Relaxed structures from a DFT study of these cases:
- tricarbonyl(1,3-cyclohexadiene)ruthenium adsorbed on a full inhibitor layer of pyridine (bound by pyridine → C5H4N* + ½ H2; 4.5 per nm²) on bare TiN(100)
- the reaction Ru(chd)(CO)3 → Ru(chd)(CO)2* + CO* (Ru(chd)(CO)3 = tricarbonyl(1,3-cyclohexadiene)ruthenium) at a full inhibitor layer of pyridine (bound by pyridine → C5H4N* + ½ H2; 4.5 per nm²) on bare TiN(100)
- the reaction Ru(chd)(CO)3 → C9H7O3Ru* + H* (by C-H scission, on the surface's metal atoms; Ru(chd)(CO)3 = tricarbonyl(1,3-cyclohexadiene)ruthenium) at a full inhibitor layer of pyridine (bound by pyridine → C5H4N* + ½ H2; 4.5 per nm²) on bare TiN(100)
- the reaction [C5H4N]* + Ru(chd)(CO)3 → [C5H4N]Ru(chd)(CO)2* + CO (Ru(chd)(CO)3 = tricarbonyl(1,3-cyclohexadiene)ruthenium) at a full inhibitor layer of pyridine (bound by pyridine → C5H4N* + ½ H2; 4.5 per nm²) on bare TiN(100)
- tricarbonyl(1,3-cyclohexadiene)ruthenium adsorbed on a full inhibitor layer of pyridine (bound by pyridine → C5H4N* + ½ H2; 4.5 per nm²), less one molecule per cell, on bare TiN(100)
- the reaction Ru(chd)(CO)3 → Ru(chd)(CO)2* + CO* (Ru(chd)(CO)3 = tricarbonyl(1,3-cyclohexadiene)ruthenium) at a full inhibitor layer of pyridine (bound by pyridine → C5H4N* + ½ H2; 4.5 per nm²), less one molecule per cell, on bare TiN(100)
- the reaction [C5H4N]* + Ru(chd)(CO)3 → [C5H4N]Ru(chd)(CO)2* + CO (Ru(chd)(CO)3 = tricarbonyl(1,3-cyclohexadiene)ruthenium) at a full inhibitor layer of pyridine (bound by pyridine → C5H4N* + ½ H2; 4.5 per nm²), less one molecule per cell, on bare TiN(100)

They can include metastable forms and reference structures, such as a clean host or a free molecule. Learned potentials proposed many of the starting structures, and made any amorphous part.

A slab (C44H36N87O3RuTi80), relaxed in r2SCAN+rVV10 with the first 80 atoms held:
251
Lattice="13.3585 0 0 0 13.3585 0 0 0 30" pbc="T T F"
N 0 0 6
N 6.679 0 6
Ti 4.676 0.668 6
Ti 11.355 0.668 6
N 2.672 1.336 6
N 9.351 1.336 6
Ti 0.668 2.004 6
Ti 7.347 2.004 6
N 5.343 2.672 6
N 12.023 2.672 6
Ti 3.34 3.34 6
Ti 10.019 3.34 6
N 1.336 4.008 6
N 8.015 4.008 6
Ti 6.011 4.676 6
Ti 12.691 4.676 6
N 4.008 5.343 6
N 10.687 5.343 6
Ti 2.004 6.011 6
Ti 8.683 6.011 6
N 0 6.679 6
N 6.679 6.679 6
Ti 4.676 7.347 6
Ti 11.355 7.347 6
N 2.672 8.015 6
N 9.351 8.015 6
Ti 0.668 8.683 6
Ti 7.347 8.683 6
N 5.343 9.351 6
N 12.023 9.351 6
Ti 3.34 10.019 6
Ti 10.019 10.019 6
N 1.336 10.687 6
N 8.015 10.687 6
Ti 6.011 11.355 6
Ti 12.691 11.355 6
N 4.008 12.023 6
N 10.687 12.023 6
Ti 2.004 12.691 6
Ti 8.683 12.691 6
Ti 0 0 8.112
Ti 6.679 0 8.112
N 4.676 0.668 8.112
N 11.355 0.668 8.112
Ti 2.672 1.336 8.112
Ti 9.351 1.336 8.112
N 0.668 2.004 8.112
N 7.347 2.004 8.112
Ti 5.343 2.672 8.112
Ti 12.023 2.672 8.112
N 3.34 3.34 8.112
N 10.019 3.34 8.112
Ti 1.336 4.008 8.112
Ti 8.015 4.008 8.112
N 6.011 4.676 8.112
N 12.691 4.676 8.112
Ti 4.008 5.343 8.112
Ti 10.687 5.343 8.112
N 2.004 6.011 8.112
N 8.683 6.011 8.112
Ti 0 6.679 8.112
Ti 6.679 6.679 8.112
N 4.676 7.347 8.112
N 11.355 7.347 8.112
Ti 2.672 8.015 8.112
Ti 9.351 8.015 8.112
N 0.668 8.683 8.112
N 7.347 8.683 8.112
Ti 5.343 9.351 8.112
Ti 12.023 9.351 8.112
N 3.34 10.019 8.112
N 10.019 10.019 8.112
Ti 1.336 10.687 8.112
Ti 8.015 10.687 8.112
N 6.011 11.355 8.112
N 12.691 11.355 8.112
Ti 4.008 12.023 8.112
Ti 10.687 12.023 8.112
N 2.004 12.691 8.112
N 8.683 12.691 8.112
N 6.684 0.002 10.242
Ti 4.677 0.662 10.239
Ti 11.371 0.67 10.222
N 9.35 1.334 10.247
Ti 7.325 2.006 10.224
N 12.028 2.677 10.24
Ti 10.024 3.348 10.227
N 8.018 4.013 10.238
Ti 6.016 4.669 10.244
Ti 12.72 4.673 10.227
N 10.687 5.347 10.246
Ti 8.655 6.035 10.224
N 13.356 6.676 10.245
Ti 4.673 7.325 10.248
Ti 11.353 7.346 10.234
N 2.678 8.007 10.247
Ti 0.68 8.645 10.2
Ti 7.354 8.678 10.243
N 12.015 9.354 10.235
Ti 3.347 10.016 10.23
Ti 9.987 10.041 10.221
N 1.335 10.691 10.23
Ti 6.024 11.374 10.241
Ti 12.668 11.375 10.213
N 10.682 12.031 10.242
Ti 2.008 12.726 10.23
Ti 8.683 12.668 10.234
N -0.001 0.001 10.252
N 2.674 1.337 10.259
Ti 0.662 1.994 10.255
N 5.335 2.671 10.268
Ti 3.332 3.318 10.28
N 1.341 3.996 10.274
N 4 5.329 10.273
Ti 1.99 6.005 10.251
N 6.67 6.674 10.25
N 9.353 8.025 10.252
N 5.345 9.349 10.258
N 8.005 10.682 10.255
N 4.009 12.02 10.252
N 4.694 0.663 12.24
Ti 9.355 1.343 12.231
Ti 10.693 5.359 12.232
N 0.644 8.73 12.216
Ti 5.331 9.343 12.249
Ti 12.021 9.349 12.213
Ti 1.344 10.685 12.201
N 11.339 0.7 12.293
N 0.682 1.962 12.32
N 7.391 2.041 12.255
Ti 8.03 4.016 12.34
N 5.987 4.646 12.306
N 12.676 4.717 12.282
Ti 3.994 5.337 12.309
N 2.006 5.988 12.342
N 8.725 6.039 12.264
Ti 2.671 8.008 12.348
N 7.312 8.648 12.293
N 10.046 10.042 12.289
N 12.708 11.315 12.262
N 1.965 12.661 12.297
Ti 2.677 1.316 12.445
Ti 5.355 2.653 12.398
Ti 12.001 2.672 12.393
N 10.02 3.348 12.4
Ti 1.309 3.984 12.406
Ti 0.016 6.686 12.412
Ti 6.678 6.66 12.423
N 4.673 7.344 12.411
N 11.354 7.357 12.406
Ti 9.357 8.043 12.37
N 3.33 10.019 12.392
Ti 7.992 10.676 12.43
N 6.009 11.345 12.422
Ti 4.005 12.015 12.365
Ti 10.676 12.021 12.41
N 8.687 12.695 12.403
Ti 13.332 13.338 12.377
Ti 6.7 13.355 12.396
N 3.334 3.324 12.459
C 6.614 0.818 14.402
C 12.647 3.034 14.438
N 7.846 4.715 14.393
C 0.625 7.417 14.429
N 1.861 8.006 14.401
N 3.707 12.672 14.427
C 3.131 0.556 14.476
N 5.88 1.973 14.494
N 0.496 3.678 14.491
C 7.169 5.911 14.457
N 9.072 8.766 14.455
C 8.253 9.871 14.473
C 11.428 12.305 14.454
N 12.659 12.904 14.453
O 3.957 5.67 14.885
H 3.184 9.385 15.175
H 8.962 3.244 15.309
C 2.192 8.961 15.283
H 4.581 11.076 15.403
H 7.985 12.891 15.425
H 0.921 0.242 15.509
C 7.321 0.382 15.528
C 8.442 4.185 15.464
H 12.151 7.308 15.527
H 10.158 7.355 15.487
C 13.113 7.799 15.459
C 4.096 12.038 15.54
H 11.063 2.18 15.605
C 11.997 2.733 15.64
H 1.947 4.584 15.636
C 9.533 8.237 15.589
C 13.319 13.114 15.595
C 2.976 1.138 15.74
C 5.742 2.583 15.676
H 5.141 3.488 15.681
C 1.005 4.054 15.669
C 7.062 6.513 15.711
C 7.759 10.277 15.719
H 9.916 11.447 15.701
C 10.886 11.927 15.685
H 2.534 2.127 15.804
H 6.541 7.462 15.797
H 7.022 11.071 15.757
C 3.868 6.004 15.983
C 1.308 9.449 16.23
C 0.057 8.845 16.32
C 8.407 4.791 16.709
C 7.178 1.013 16.754
C 6.337 2.114 16.837
C 7.687 5.972 16.83
C 9.202 8.732 16.842
C 3.923 12.572 16.804
C 12.819 12.741 16.833
C 3.352 0.479 16.9
C 12.538 3.098 16.864
C 0.385 3.787 16.878
C 8.241 9.733 16.906
H 1.597 10.279 16.864
C 11.572 12.134 16.877
H 12.685 9.197 17.042
H 8.922 4.34 17.548
O 4.643 9.314 17.541
H 7.71 0.655 17.63
C 4.267 8.232 17.621
H 9.632 8.285 17.729
H 4.251 12.018 17.674
H 0.045 12.933 17.725
H 6.17 2.614 17.78
H 12.031 2.851 17.792
H 3.63 3.519 17.752
H 0.846 4.114 17.799
H 7.64 6.489 17.783
H 11.138 11.821 17.822
H 3.214 0.947 17.871
H 5.909 4.592 17.899
Ru 3.721 6.418 17.853
H 7.883 10.096 17.864
C 1.841 6.659 18.114
C 3.789 4.284 18.508
O 0.756 6.749 18.47
C 5.094 4.875 18.55
C 5.209 6.001 19.4
H 6.117 6.591 19.435
H 2.008 3.81 19.609
C 3.046 4.08 19.812
C 4.004 6.39 20.065
H 3.484 3.221 20.335
H 4.025 7.346 20.58
C 3.117 5.336 20.692
H 2.12 5.753 20.848
H 3.504 5.089 21.688

A slab (C44H36N87O3RuTi80), relaxed in r2SCAN+rVV10 with the first 80 atoms held:
251
Lattice="13.3585 0 0 0 13.3585 0 0 0 30" pbc="T T F"
N 0 0 6
N 6.679 0 6
Ti 4.676 0.668 6
Ti 11.355 0.668 6
N 2.672 1.336 6
N 9.351 1.336 6
Ti 0.668 2.004 6
Ti 7.347 2.004 6
N 5.343 2.672 6
N 12.023 2.672 6
Ti 3.34 3.34 6
Ti 10.019 3.34 6
N 1.336 4.008 6
N 8.015 4.008 6
Ti 6.011 4.676 6
Ti 12.691 4.676 6
N 4.008 5.343 6
N 10.687 5.343 6
Ti 2.004 6.011 6
Ti 8.683 6.011 6
N 0 6.679 6
N 6.679 6.679 6
Ti 4.676 7.347 6
Ti 11.355 7.347 6
N 2.672 8.015 6
N 9.351 8.015 6
Ti 0.668 8.683 6
Ti 7.347 8.683 6
N 5.343 9.351 6
N 12.023 9.351 6
Ti 3.34 10.019 6
Ti 10.019 10.019 6
N 1.336 10.687 6
N 8.015 10.687 6
Ti 6.011 11.355 6
Ti 12.691 11.355 6
N 4.008 12.023 6
N 10.687 12.023 6
Ti 2.004 12.691 6
Ti 8.683 12.691 6
Ti 0 0 8.112
Ti 6.679 0 8.112
N 4.676 0.668 8.112
N 11.355 0.668 8.112
Ti 2.672 1.336 8.112
Ti 9.351 1.336 8.112
N 0.668 2.004 8.112
N 7.347 2.004 8.112
Ti 5.343 2.672 8.112
Ti 12.023 2.672 8.112
N 3.34 3.34 8.112
N 10.019 3.34 8.112
Ti 1.336 4.008 8.112
Ti 8.015 4.008 8.112
N 6.011 4.676 8.112
N 12.691 4.676 8.112
Ti 4.008 5.343 8.112
Ti 10.687 5.343 8.112
N 2.004 6.011 8.112
N 8.683 6.011 8.112
Ti 0 6.679 8.112
Ti 6.679 6.679 8.112
N 4.676 7.347 8.112
N 11.355 7.347 8.112
Ti 2.672 8.015 8.112
Ti 9.351 8.015 8.112
N 0.668 8.683 8.112
N 7.347 8.683 8.112
Ti 5.343 9.351 8.112
Ti 12.023 9.351 8.112
N 3.34 10.019 8.112
N 10.019 10.019 8.112
Ti 1.336 10.687 8.112
Ti 8.015 10.687 8.112
N 6.011 11.355 8.112
N 12.691 11.355 8.112
Ti 4.008 12.023 8.112
Ti 10.687 12.023 8.112
N 2.004 12.691 8.112
N 8.683 12.691 8.112
Ti 4.681 0.658 10.238
Ti 11.37 0.673 10.228
Ti 7.329 2.003 10.228
Ti 10.025 3.349 10.235
N 8.023 4.013 10.244
Ti 6.03 4.667 10.227
Ti 12.717 4.672 10.229
N 10.687 5.348 10.249
Ti 1.98 6.01 10.236
Ti 8.658 6.035 10.224
N 6.671 6.676 10.243
N 13.354 6.677 10.24
Ti 4.673 7.338 10.238
Ti 11.355 7.346 10.234
N 2.677 8.007 10.247
N 9.354 8.026 10.25
Ti 0.682 8.647 10.207
Ti 7.354 8.68 10.241
N 12.017 9.354 10.239
Ti 3.345 10.013 10.231
Ti 9.987 10.043 10.223
N 1.334 10.689 10.234
Ti 6.026 11.374 10.248
Ti 12.667 11.376 10.215
N 10.681 12.034 10.244
Ti 2.007 12.726 10.231
Ti 8.681 12.673 10.242
N 6.685 0.001 10.256
N 13.356 0.001 10.253
N 2.674 1.332 10.26
N 9.351 1.336 10.253
Ti 0.659 1.993 10.255
N 5.337 2.668 10.252
N 12.027 2.679 10.251
Ti 3.328 3.304 10.257
N 1.34 3.995 10.26
N 4.001 5.329 10.257
N 5.345 9.352 10.257
N 8.005 10.685 10.26
N 4.009 12.017 10.25
N 4.689 0.66 12.239
Ti 9.358 1.348 12.24
Ti 3.999 5.33 12.244
Ti 10.693 5.358 12.236
Ti 12.02 9.352 12.216
Ti 1.343 10.681 12.206
N 11.342 0.707 12.294
N 0.686 1.962 12.319
N 7.392 2.04 12.263
N 5.984 4.646 12.29
N 12.679 4.718 12.28
N 2.015 5.976 12.309
N 8.72 6.042 12.269
N 7.308 8.649 12.29
N 0.651 8.722 12.253
Ti 5.328 9.341 12.25
N 10.046 10.044 12.29
N 12.706 11.317 12.268
N 1.962 12.66 12.292
Ti 6.693 0.01 12.434
Ti 5.348 2.665 12.371
Ti 12.017 2.686 12.421
N 3.339 3.329 12.446
N 10.024 3.354 12.415
Ti 1.328 3.987 12.385
Ti 8.03 4.029 12.351
Ti 0.007 6.697 12.408
Ti 6.661 6.664 12.41
N 4.668 7.332 12.415
N 11.354 7.358 12.411
Ti 2.666 8.004 12.358
Ti 9.357 8.036 12.362
N 3.329 10.014 12.403
Ti 7.992 10.675 12.439
N 6.009 11.347 12.429
Ti 4.003 12.005 12.359
Ti 10.675 12.021 12.413
N 8.684 12.701 12.417
Ti 13.33 13.341 12.379
Ti 2.684 1.306 12.45
N 5.794 2.064 14.43
N 7.805 4.763 14.42
C 7.067 5.923 14.448
C 0.697 7.205 14.449
N 1.951 7.764 14.432
N 9.077 8.731 14.442
N 3.668 12.609 14.415
C 3.136 0.511 14.487
C 6.5 0.887 14.456
C 12.734 3.098 14.467
N 0.602 3.714 14.454
C 8.265 9.84 14.476
C 11.414 12.33 14.454
N 12.646 12.927 14.455
H 4.416 10.928 15.349
H 8.931 3.35 15.413
H 5.014 3.692 15.427
H 10.175 7.305 15.445
H 3.512 8.66 15.445
H 0.897 0.284 15.515
C 5.583 2.775 15.54
C 8.352 4.261 15.531
H 2.151 4.608 15.484
C 2.51 8.251 15.547
C 3.993 11.916 15.513
C 1.193 4.108 15.587
C 9.529 8.17 15.566
C 13.295 13.154 15.6
C 7.068 0.506 15.677
H 11.183 2.349 15.747
C 12.137 2.867 15.711
C 6.813 6.496 15.695
H 12.395 6.718 15.714
C 0.019 7.175 15.673
H 6.22 7.406 15.746
C 7.777 10.234 15.728
H 9.883 11.504 15.699
C 10.857 11.975 15.686
H 7.694 12.98 15.708
C 3.002 1.068 15.765
H 7.054 11.041 15.777
H 2.616 2.076 15.858
C 6.857 1.243 16.836
C 6.076 2.388 16.775
C 0.625 3.9 16.834
C 8.184 4.851 16.774
C 0.573 7.722 16.823
C 1.852 8.266 16.765
C 9.176 8.629 16.826
C 3.828 12.423 16.789
C 12.786 12.795 16.837
C 3.337 0.36 16.91
C 12.752 3.258 16.895
C 7.375 5.977 16.856
C 8.236 9.648 16.904
C 11.536 12.193 16.879
O 3.843 4.855 17.382
H 5.88 2.996 17.649
H 8.653 4.419 17.649
H 2.329 8.706 17.63
H 4.105 11.826 17.649
H 1.142 4.238 17.723
H 9.583 8.152 17.708
H 0.006 12.995 17.731
H 7.301 0.929 17.777
H 7.214 6.47 17.807
H 0.011 7.732 17.753
H 11.095 11.893 17.825
H 3.224 0.816 17.889
H 12.278 3.065 17.852
H 7.872 9.992 17.867
C 4.097 5.488 18.302
O 5.098 9.148 18.296
C 4.883 8.169 18.855
H 1.605 6.878 19.301
Ru 4.424 6.594 19.827
H 2.115 9.226 19.933
C 6.166 5.86 20.141
C 2.283 7.101 20.119
O 7.205 5.432 20.368
C 2.14 8.479 20.729
H 2.235 4.999 20.841
C 2.643 5.995 20.959
H 1.172 8.546 21.24
H 3.852 9.648 21.392
C 3.288 8.768 21.709
C 4.229 7.586 21.811
C 3.692 6.259 21.871
H 5.136 7.762 22.382
H 4.123 5.471 22.477
H 2.893 8.999 22.705

A slab (C44H36N87O3RuTi80), relaxed in r2SCAN+rVV10 with the first 80 atoms held:
251
Lattice="13.3585 0 0 0 13.3585 0 0 0 30" pbc="T T F"
N 0 0 6
N 6.679 0 6
Ti 4.676 0.668 6
Ti 11.355 0.668 6
N 2.672 1.336 6
N 9.351 1.336 6
Ti 0.668 2.004 6
Ti 7.347 2.004 6
N 5.343 2.672 6
N 12.023 2.672 6
Ti 3.34 3.34 6
Ti 10.019 3.34 6
N 1.336 4.008 6
N 8.015 4.008 6
Ti 6.011 4.676 6
Ti 12.691 4.676 6
N 4.008 5.343 6
N 10.687 5.343 6
Ti 2.004 6.011 6
Ti 8.683 6.011 6
N 0 6.679 6
N 6.679 6.679 6
Ti 4.676 7.347 6
Ti 11.355 7.347 6
N 2.672 8.015 6
N 9.351 8.015 6
Ti 0.668 8.683 6
Ti 7.347 8.683 6
N 5.343 9.351 6
N 12.023 9.351 6
Ti 3.34 10.019 6
Ti 10.019 10.019 6
N 1.336 10.687 6
N 8.015 10.687 6
Ti 6.011 11.355 6
Ti 12.691 11.355 6
N 4.008 12.023 6
N 10.687 12.023 6
Ti 2.004 12.691 6
Ti 8.683 12.691 6
Ti 0 0 8.112
Ti 6.679 0 8.112
N 4.676 0.668 8.112
N 11.355 0.668 8.112
Ti 2.672 1.336 8.112
Ti 9.351 1.336 8.112
N 0.668 2.004 8.112
N 7.347 2.004 8.112
Ti 5.343 2.672 8.112
Ti 12.023 2.672 8.112
N 3.34 3.34 8.112
N 10.019 3.34 8.112
Ti 1.336 4.008 8.112
Ti 8.015 4.008 8.112
N 6.011 4.676 8.112
N 12.691 4.676 8.112
Ti 4.008 5.343 8.112
Ti 10.687 5.343 8.112
N 2.004 6.011 8.112
N 8.683 6.011 8.112
Ti 0 6.679 8.112
Ti 6.679 6.679 8.112
N 4.676 7.347 8.112
N 11.355 7.347 8.112
Ti 2.672 8.015 8.112
Ti 9.351 8.015 8.112
N 0.668 8.683 8.112
N 7.347 8.683 8.112
Ti 5.343 9.351 8.112
Ti 12.023 9.351 8.112
N 3.34 10.019 8.112
N 10.019 10.019 8.112
Ti 1.336 10.687 8.112
Ti 8.015 10.687 8.112
N 6.011 11.355 8.112
N 12.691 11.355 8.112
Ti 4.008 12.023 8.112
Ti 10.687 12.023 8.112
N 2.004 12.691 8.112
N 8.683 12.691 8.112
Ti 4.679 0.657 10.235
Ti 11.371 0.674 10.227
Ti 7.33 2.002 10.229
N 5.337 2.668 10.246
N 12.028 2.679 10.249
Ti 10.025 3.35 10.234
N 8.023 4.012 10.243
Ti 6.031 4.667 10.223
Ti 12.716 4.671 10.23
N 10.688 5.35 10.25
Ti 1.976 6.009 10.23
Ti 8.658 6.036 10.224
N 6.672 6.676 10.242
N 13.355 6.68 10.242
Ti 4.677 7.339 10.234
Ti 11.359 7.35 10.238
N 2.676 8.007 10.246
N 9.356 8.025 10.249
Ti 0.683 8.66 10.22
Ti 7.358 8.678 10.238
N 12.017 9.355 10.25
Ti 3.328 10.017 10.239
Ti 9.99 10.043 10.224
N 1.332 10.688 10.227
Ti 6.028 11.375 10.246
Ti 12.68 11.367 10.23
N 4.008 12.017 10.247
N 10.683 12.033 10.241
Ti 2.002 12.714 10.244
Ti 8.676 12.675 10.24
N 6.683 0.002 10.258
N 2.672 1.328 10.26
N 9.351 1.337 10.251
Ti 0.661 1.991 10.257
Ti 3.327 3.303 10.252
N 1.339 3.994 10.258
N 4.002 5.329 10.252
N 5.342 9.354 10.256
N 8.006 10.685 10.259
N 13.356 13.357 10.26
N 4.686 0.663 12.232
Ti 9.36 1.351 12.239
Ti 4.001 5.33 12.235
Ti 10.693 5.36 12.237
Ti 5.33 9.339 12.246
Ti 12.016 9.355 12.243
N 11.346 0.718 12.281
N 0.684 1.962 12.321
N 7.39 2.039 12.271
Ti 8.032 4.028 12.348
N 5.982 4.644 12.28
N 12.683 4.722 12.277
N 2.018 5.969 12.29
N 8.717 6.042 12.276
N 7.306 8.649 12.281
N 0.653 8.709 12.262
N 10.043 10.042 12.292
Ti 1.344 10.677 12.257
N 12.686 11.329 12.29
N 1.966 12.665 12.292
Ti 6.694 0.025 12.445
Ti 5.341 2.67 12.358
Ti 12.018 2.696 12.419
N 3.338 3.328 12.442
N 10.025 3.357 12.417
Ti 1.337 3.981 12.38
Ti 0.008 6.702 12.419
Ti 6.661 6.659 12.409
N 4.67 7.329 12.412
N 11.356 7.355 12.415
Ti 2.673 7.997 12.355
Ti 9.354 8.033 12.36
N 3.345 10.007 12.39
Ti 7.997 10.68 12.434
N 6.013 11.348 12.426
Ti 4.017 12.005 12.351
Ti 10.669 12.024 12.398
N 8.68 12.704 12.413
Ti 13.323 13.336 12.385
Ti 2.678 1.293 12.457
N 5.739 2.093 14.417
N 7.777 4.74 14.418
N 2.033 7.648 14.425
N 9.026 8.686 14.429
C 11.252 12.522 14.431
N 3.734 12.605 14.396
C 3.12 0.47 14.493
C 6.435 0.911 14.479
C 12.726 3.148 14.462
N 0.628 3.698 14.455
C 7.013 5.884 14.452
C 0.76 7.13 14.462
C 8.262 9.827 14.461
O 1.324 10.669 14.482
N 12.556 12.999 14.51
H 4.607 10.964 15.289
H 8.883 3.313 15.412
H 4.902 3.724 15.362
H 9.982 7.157 15.429
H 3.708 8.326 15.422
O 11.97 9.624 15.439
C 5.463 2.805 15.512
C 8.276 4.206 15.536
H 2.223 4.494 15.494
C 2.699 7.939 15.549
C 9.36 8.04 15.549
C 4.114 11.915 15.477
H 9.439 12.226 15.496
C 1.233 4.053 15.591
C 1.525 10.665 15.602
C 10.468 12.557 15.568
H 0.729 0.346 15.675
C 6.908 0.525 15.738
H 11.097 2.57 15.727
C 12.091 3.006 15.699
C 6.657 6.379 15.709
C 0.165 6.98 15.718
C 7.725 10.199 15.699
H 7.045 11.044 15.741
C 13.065 13.346 15.677
C 2.918 0.966 15.786
H 12.515 6.583 15.773
H 6.029 7.264 15.764
H 7.495 12.978 15.82
H 2.453 1.938 15.905
C 12.017 10.171 16.454
C 5.877 2.42 16.774
C 0.643 3.896 16.835
C 8.01 4.726 16.792
C 2.14 7.791 16.807
C 8.921 8.44 16.798
C 3.898 12.369 16.764
C 10.973 12.993 16.811
C 3.284 0.247 16.917
C 6.636 1.264 16.883
C 12.716 3.374 16.886
C 7.147 5.81 16.879
C 0.835 7.316 16.888
C 8.045 9.516 16.866
C 12.332 13.343 16.884
H 5.63 3.029 17.634
H 4.192 11.767 17.613
H 10.292 13.24 17.616
H 12.752 0.497 17.738
H 1.173 4.206 17.727
H 8.435 4.259 17.672
H 9.215 7.878 17.676
H 2.703 8.068 17.689
H 12.209 3.252 17.838
H 6.881 6.225 17.846
H 7.612 9.821 17.815
H 3.1 0.649 17.909
H 7.003 0.935 17.851
H 0.354 7.203 17.854
Ru 12.13 11.148 18.06
C 0.636 11.1 18.321
O 1.707 10.959 18.723
H 9.609 9.927 18.834
H 11.718 8.532 18.949
C 10.522 10.296 19.274
C 11.736 9.525 19.391
H 9.868 12.354 19.488
C 10.667 11.642 19.667
C 11.951 12.035 20.134
H 12.111 13.099 20.287
H 0.18 9.203 20.497
C 12.552 9.643 20.663
C 12.687 11.115 21.093
H 0.38 11.405 21.141
H 12.077 9.05 21.454
H 12.281 11.255 22.102
